Relaxed structures: amorphous Al40.5Sr30Si29.5 oxide

A learned potential made each cell by melting and quenching, and set its density. DFT then relaxed only the atoms.

A cell of the glass (Al14O49Si9Sr10), relaxed in r2SCAN:
82
Lattice="10.525 0 0 0 10.525 0 0 0 10.525" pbc="T T T"
Sr 8.127 7.065 0.018
O 5.871 3.122 0.052
O 4.031 8.243 0.277
O 6.666 8.883 0.423
Al 2.352 3.56 0.455
O 0.553 3.923 0.519
O 4.864 0.221 0.727
O 2.799 1.938 0.715
Si 5.15 9.155 0.968
Al 0.149 5.511 1.223
O 3.631 4.406 1.468
Sr 1.613 8.535 1.548
Al 5.256 3.587 1.645
O 8.982 5.482 1.725
O 8.247 0.911 1.807
Al 3.791 1.087 1.868
O 1.437 5.982 2.238
O 6.493 4.61 2.363
O 5.192 8.989 2.645
O 2.683 0.049 2.725
O 4.887 2.224 2.686
Al 2.981 5.411 2.732
Si 8.044 4.681 2.783
O 0.139 1.527 2.883
O 10.025 8.629 2.861
Si 9.075 1.637 2.976
O 8.636 3.222 3.058
O 3.834 6.826 3.182
Sr 7.697 9.45 3.24
Al 1.393 0.713 3.722
Si 4.817 7.919 3.837
O 2.879 4.533 4.25
O 8.147 5.422 4.25
O 6.332 7.334 4.172
O 8.472 1.035 4.378
Al 10.377 8.662 4.575
O 2.274 1.91 4.744
Sr 6.345 2.235 4.741
O 1.071 9.93 4.846
Si 7.024 6.229 5.153
O 4.087 8.337 5.195
Si 2.834 3.302 5.27
O 5.785 10.452 5.328
O 0.236 7.186 5.428
O 8.888 9.277 5.437
Sr 2.472 6.692 5.582
O 5.979 5.118 5.662
Sr 3.305 10.468 5.925
O 4.247 3.033 6.046
Al 8.984 0.588 6.145
O 9.951 2.056 6.319
O 7.875 6.848 6.353
O 1.819 3.825 6.499
Sr 9.753 5.332 6.465
Al 5.015 4.408 6.926
Si 6.257 10.324 6.882
O 7.392 0.978 6.99
Al 8.614 8.467 7.034
Al 0.768 2.476 7.25
O 3.757 5.525 7.427
O 6.949 8.961 7.527
O 9.557 10.051 7.62
O 4.928 10.46 7.828
O 1.648 1.064 7.879
O 6.017 3.567 8.076
Al 2.169 4.843 8.123
O 1.394 6.472 8.175
O 9.445 7.435 8.323
O 0.322 3.832 8.355
Al 0.324 0.093 8.658
Sr 5.076 7.557 8.706
Si 0.399 7.465 9.022
Sr 4.016 1.708 9.137
O 0.91 9.001 9.31
O 2.848 3.888 9.363
Si 6.702 4.056 9.483
O 10.071 1.371 9.648
O 6.506 5.654 9.601
O 8.28 3.583 9.667
Al 10.007 3.126 9.753
Sr 7.594 0.789 10.075
O 0.145 6.802 10.512

A cell of the glass (Al12O47Si10Sr9), relaxed in r2SCAN:
78
Lattice="10.3726 0 0 0 10.3726 0 0 0 10.3726" pbc="T T T"
O 5.518 9.397 0.106
Si 6.992 8.614 0.38
Sr 0.592 2.924 0.54
O 1.776 7.902 0.46
O 8.935 1.628 0.563
O 6.195 1.391 0.849
Al 7.505 2.548 0.855
O 0.565 10.261 0.925
Si 3.776 4.407 1.028
O 3.626 5.945 1.378
Si 0.995 8.848 1.511
O 2.523 3.593 1.635
O 5.07 3.8 1.889
O 9.732 4.661 1.995
Sr 4.538 7.937 2.029
O 10.076 7.994 2.029
O 7.152 8.675 2.021
O 7.437 3.219 2.615
Sr 1.358 5.919 2.739
O 2.13 8.799 2.723
Al 8.707 8.621 2.965
O 4 0.249 3.133
Si 6.05 4.034 3.169
Al 9.054 3.847 3.367
Sr 6.385 0.443 3.472
O 6.315 5.569 3.504
O 8.954 10.261 3.512
Sr 3.051 2.631 3.711
Si 2.703 9.942 3.807
O 1.516 0.646 3.935
O 10.132 2.583 3.9
Al 10.175 0.885 4.249
O 8.373 7.594 4.296
O 5.531 8.183 4.332
O 5.499 3.114 4.423
O 2.66 4.804 4.535
Al 6.779 6.948 4.555
O 8.655 4.506 4.94
O 1.188 6.797 5.22
O 3.06 9.283 5.213
Si 2.429 5.889 5.727
Al 4.416 8.332 5.685
O 10.104 0.689 6.013
O 6.121 0.982 5.969
O 3.8 6.74 6.12
Al 5.509 2.643 6.184
O 6.874 6.451 6.247
Al 7.742 4.973 6.313
Sr 0.249 3.413 6.427
Sr 9.802 7.809 6.435
O 6.604 3.748 7.025
O 1.974 5.004 7.036
O 4.072 2.584 7.11
O 5.415 8.987 7.05
O 7.994 9.914 7.092
Si 6.384 10.284 7.174
Si 9.23 0.633 7.368
O 8.705 2.133 7.647
O 8.793 4.851 7.748
Al 7.828 3.456 8.316
Sr 5.227 6.587 8.267
O 10.115 0.209 8.62
O 6.225 0.707 8.599
Al 3.456 2.488 8.723
O 1.791 3.046 8.74
O 0.151 7.496 8.733
Al 2.281 4.811 8.77
O 2.858 6.613 8.842
Si 1.436 6.994 9.516
O 3.872 4.138 9.721
O 3.948 1.182 9.764
Si 5.419 0.617 10.031
O 7.498 3.76 9.976
O 1.046 5.412 9.983
O 8.279 9.299 10.143
Sr 8.919 5.95 10.236
O 6.725 7.131 10.216
Al 9.519 0.127 10.255

A cell of the glass (Al12O46Si9Sr10), relaxed in r2SCAN:
77
Lattice="10.354 0 0 0 10.354 0 0 0 10.354" pbc="T T T"
Al 1.273 5.621 0.009
O 8.503 8.374 0.259
Al 8.885 4.319 0.585
O 2.458 6.805 0.588
O 7.81 5.703 0.716
O 4.894 5.084 0.921
Si 9.842 7.718 0.892
Al 2.278 8.498 1.017
Al 6.543 2.044 1.141
O 8.131 2.814 1.088
O 0.324 4.519 1.09
Sr 9.429 0.672 1.159
O 0.55 8.909 1.264
O 6.811 0.497 2.017
O 5.234 2.701 2.105
Si 4.454 4.144 2.111
O 2.9 3.618 2.157
Sr 6.114 6.864 2.232
O 9.658 6.919 2.273
Al 1.2 3.809 2.462
O 3.091 8.977 2.542
Sr 3.265 1.221 2.832
O 0.517 2.225 2.809
O 4.836 5.009 3.455
Si 7.095 0.199 3.594
Al 0.23 6.394 3.623
O 1.07 4.899 3.809
O 8.558 0.945 3.865
O 7.319 8.987 3.922
O 1.288 7.692 4.079
Si 2.527 8.726 4.072
Al 9.733 2.258 4.173
O 8.825 3.764 4.313
O 5.891 0.778 4.555
O 1.924 10.125 4.623
Sr 9.833 9.354 4.692
O 9.401 6.384 4.943
O 3.755 8.121 4.956
Al 5.334 4.846 5.111
Si 8.49 5.048 5.211
O 6.957 5.611 5.176
O 3.542 1.617 5.313
O 5.609 3.225 5.55
O 0.269 1.681 5.588
Si 5.122 1.716 5.677
Al 1.97 1.208 6.126
O 4.192 5.754 6.099
Sr 7.07 7.972 6.242
Sr 1.44 4.959 6.283
Si 3.71 7.312 6.4
O 9 4.638 6.727
O 8.922 9.401 6.845
O 2.235 7.171 7.044
O 5.506 1.244 7.208
O 2.037 2.818 7.236
O 4.826 7.971 7.368
O 1.999 0.113 7.508
Sr 9.136 1.402 7.595
O 7.024 3.611 8.072
Sr 0.406 8.523 8.113
Si 8.184 4.718 8.157
O 7.671 6.276 8.335
Al 5.705 2.55 8.447
O 4.277 3.542 8.534
Si 2.688 3.226 8.674
O 2.045 4.697 9.076
Sr 4.991 9.716 9.119
Al 1.791 0.539 9.213
O 9.268 4.197 9.216
Sr 4.348 6.024 9.221
O 0.056 0.459 9.373
O 2.456 2.056 9.756
O 6.051 1.579 9.866
O 0.039 6.826 9.972
Al 7.481 7.029 9.96
O 2.719 9.639 10.109
O 5.895 7.692 10.194

A cell of the glass (Al14O48Si9Sr9), relaxed in r2SCAN:
80
Lattice="10.4096 0 0 0 10.4096 0 0 0 10.4096" pbc="T T T"
Sr 6.085 9.968 -0.001
O 8.454 3.061 0.088
Si 10.325 0.58 0.179
Al 7.035 5.978 0.487
O 6.133 4.419 0.583
Al 3.623 7.719 0.602
O 1.386 0.175 0.819
Sr 3.407 4.061 0.932
O 3.984 0.705 1.109
O 9.196 0.736 1.356
O 2.151 7.94 1.618
O 4.964 7.754 1.769
O 7.592 6.57 2.013
Sr 10.346 6.104 2.103
Al 1.405 9.386 2.153
O 7.434 9.371 2.227
Sr 7.502 2.577 2.297
Al 6.549 7.821 2.561
Si 8.856 10.078 2.609
O 10.148 9.089 2.686
Al 3.528 1.051 2.763
O 2.735 2.589 2.847
O 2.255 5.261 2.876
O 0 3.621 3.203
O 2.418 10.133 3.38
Al 1.78 3.787 3.691
O 8.612 0.731 3.808
Sr 3.462 7.103 3.811
O 4.887 1.075 3.928
O 7.78 3.901 4.139
O 6.077 7.611 4.243
Si 9.378 4.069 4.435
O 9.735 5.628 4.595
Al 1.929 9.972 5.114
Al 9.405 1.266 5.3
O 0.529 0.493 5.433
Si 4.711 0.714 5.501
O 2.103 3.831 5.501
O 2.067 8.288 5.544
O 9.687 2.969 5.603
Si 6.32 8.362 5.63
O 4.043 5.662 5.733
O 7.876 8.829 5.777
O 5.283 9.598 5.794
O 3.148 0.556 5.929
Sr 6.223 4.474 5.993
Sr 0.187 6.811 6.336
O 5.382 1.755 6.533
Si 3.054 4.686 6.534
O 8.555 0.796 6.764
O 5.931 7.393 6.89
Si 8.428 9.669 7.095
Sr 1.365 1.937 7.278
O 9.901 8.985 7.389
O 3.944 3.717 7.508
O 2.097 5.573 7.561
O 8.399 6.554 7.631
Sr 3.512 7.998 7.569
Al 4.642 2.187 8.112
O 9.861 4.314 8.258
O 7.186 4.364 8.283
Al 7.041 7.53 8.261
O 7.416 9.267 8.3
Si 8.564 5.226 8.535
O 1.713 9.845 8.625
Si 0.408 8.929 8.75
O 3.268 1.487 8.908
O 0.766 7.365 8.971
O 5.902 2.043 9.336
Al 1.681 5.864 9.292
O 0.218 1.862 9.672
Al 6.892 3.389 9.744
O 6.379 7.194 9.796
Al 10.046 3.537 9.875
O 3.876 9.05 9.857
O 9.834 9.612 9.866
Al 2.947 0.184 10.045
O 8.629 5.664 10.105
O 3.206 6.293 10.052
O 1.003 4.603 10.364

A cell of the glass (Al12O48Si10Sr10), relaxed in r2SCAN:
80
Lattice="10.4888 0 0 0 10.4888 0 0 0 10.4888" pbc="T T T"
Sr 8.295 5.354 0.135
O 7.805 0.127 0.335
O 4.331 6.061 0.471
Al 8.03 1.848 0.677
O 1.324 3.401 0.707
O 0.882 0.639 0.855
O 6.573 7.551 0.893
O 4.614 0.941 0.975
O 9.693 7.139 1.133
O 6.75 2.987 1.162
Al 2.78 7 1.218
Si 5.31 6.786 1.531
Al 5.219 2.464 1.724
O 3.76 3.394 1.732
Si 2.243 3.864 1.991
O 2.163 5.496 1.97
O 1.581 8.12 2.024
O 9.04 1.727 2.23
O 4.146 7.781 2.183
Al 10.404 0.624 2.333
Si 10.474 7.906 2.299
Sr 3 10.015 2.313
O 9.802 9.422 2.364
Sr 7.315 9.484 2.426
O 5.808 5.697 2.696
O 5.706 1.888 3.338
O 1.784 3.431 3.506
O 1.092 0.683 3.635
O 8.212 5.486 3.821
O 10.48 7.262 3.786
Si 6.671 6.013 4.051
O 4.967 9.963 4.128
O 6.619 7.639 4.198
Sr 8.07 2.762 4.262
Sr 2.188 6.123 4.384
Si 4.98 1.063 4.501
Al 1.807 1.983 4.53
Al 9.473 6.258 4.777
O 3.518 1.614 4.886
O 8.209 0.269 5.113
Al 5.428 8.529 5.148
O 6.207 5.17 5.357
O 0.102 5.155 5.493
O 4.118 7.458 5.515
O 5.915 1.334 5.82
O 1.114 1.903 6.139
O 8.972 7.342 6.058
Si 7.109 0.239 6.287
O 6.309 9.322 6.468
Sr 10.212 9.79 6.536
O 9.308 2.862 6.983
O 2.035 6.348 6.99
Al 6.204 5.098 7.138
Al 3.702 6.828 7.089
Al 0.571 5.428 7.153
Sr 4.335 2.451 7.363
Si 0.354 2.567 7.423
O 4.499 5.295 7.576
Si 8.644 7.057 7.626
O 7.705 0.771 7.69
O 6.616 3.486 7.668
O 1.167 3.915 7.875
O 7.195 6.348 7.91
Al 8.004 2.498 8.151
O 9.774 6.024 8.219
O 3.915 8.117 8.256
O 8.706 8.499 8.337
O 1.344 9.18 8.315
O 0.396 1.558 8.698
O 5.039 0.685 8.783
Si 2.607 8.594 9.101
Sr 6.434 9.184 9.123
Sr 2.863 4.891 9.52
O 2.948 1.942 9.596
O 8.563 2.823 9.776
Si 3.99 0.728 9.967
O 2.168 7.336 10.064
Sr 10.039 9.314 10.133
Al 1.254 1.91 10.213
O 3.223 9.758 10.163

A cell of the glass (Al14O49Si9Sr10), relaxed in r2SCAN:
82
Lattice="10.525 0 0 0 10.525 0 0 0 10.525" pbc="T T T"
Sr 7.017 7.925 0.045
O 4.399 7.299 0.055
Al 7.578 1.629 0.204
O 9.272 2.275 0.216
O 2.045 6.111 0.331
O 4.267 1.461 0.36
O 10.069 4.874 0.506
Al 0.295 6.475 0.51
O 2.297 8.791 0.568
Sr 4.334 4.845 0.674
O 6.884 5.478 0.735
O 1.756 2.214 0.826
Sr 0.099 9.832 0.852
O 7.617 0.07 1.011
O 6.723 2.856 1.04
Si 3.214 1.773 1.519
Al 7.182 4.2 2.006
O 0.088 7.287 2.058
Sr 4.213 8.894 2.072
O 6.675 8.697 2.437
O 2.931 0.488 2.538
O 3.527 3.058 2.488
Sr 0.558 3.913 2.585
Si 7.634 10.033 2.557
O 9.171 9.702 2.88
O 8.645 4.239 2.965
O 5.854 4.509 3.144
Si 0.792 7.504 3.492
O 1.634 8.982 3.547
O 1.832 6.215 3.596
O 4.273 7.144 3.665
O 7.049 0.461 3.765
Al 4.579 3.562 3.848
Si 2.118 10.519 3.925
O 0.889 1.004 4.13
Sr 6.653 6.898 4.104
Si 3.236 6.295 4.549
Al 8.741 3.987 4.708
O 10.269 7.499 4.698
O 3.753 4.752 4.842
O 10.447 3.573 4.912
O 4.963 2.198 4.989
Al 6.667 1.471 5.149
O 3.151 0.01 5.186
O 7.519 2.947 5.34
Sr 9.358 9.876 5.304
Al 0.689 2.137 5.53
O 8.343 5.488 5.527
O 2.74 6.845 5.958
Al 3.663 1.529 6.103
O 2.276 2.569 6.097
Al 9.459 6.726 6.086
O 5.664 7.151 6.333
O 8.327 8.003 6.487
O 7.056 0.478 6.565
O 10.254 1.252 6.625
Sr 6.203 4.635 6.69
Sr 3.789 8.675 6.989
Sr 1.944 4.825 7.221
O 0.078 6.369 7.345
Al 6.903 7.663 7.424
O 0.454 9.26 7.48
O 4.393 1.222 7.633
Al 10.419 0.285 8.038
Si 7.21 0.138 8.151
Al 0.571 7.752 8.312
O 6.524 9.162 8.378
O 6.952 6.348 8.615
O 8.763 0.066 8.658
O 2.354 7.525 8.707
Al 4.758 2.13 9.148
O 5.535 3.869 9.084
O 8.424 4.084 9.051
O 6.558 1.255 9.221
O 3.027 2.953 9.152
O 0.533 3.417 9.167
O 1.059 0.851 9.254
Al 6.966 4.862 9.591
Si 1.642 2.301 9.655
O 10.272 7.688 9.9
Si 9.646 3.67 9.989
Si 2.801 7.498 10.29
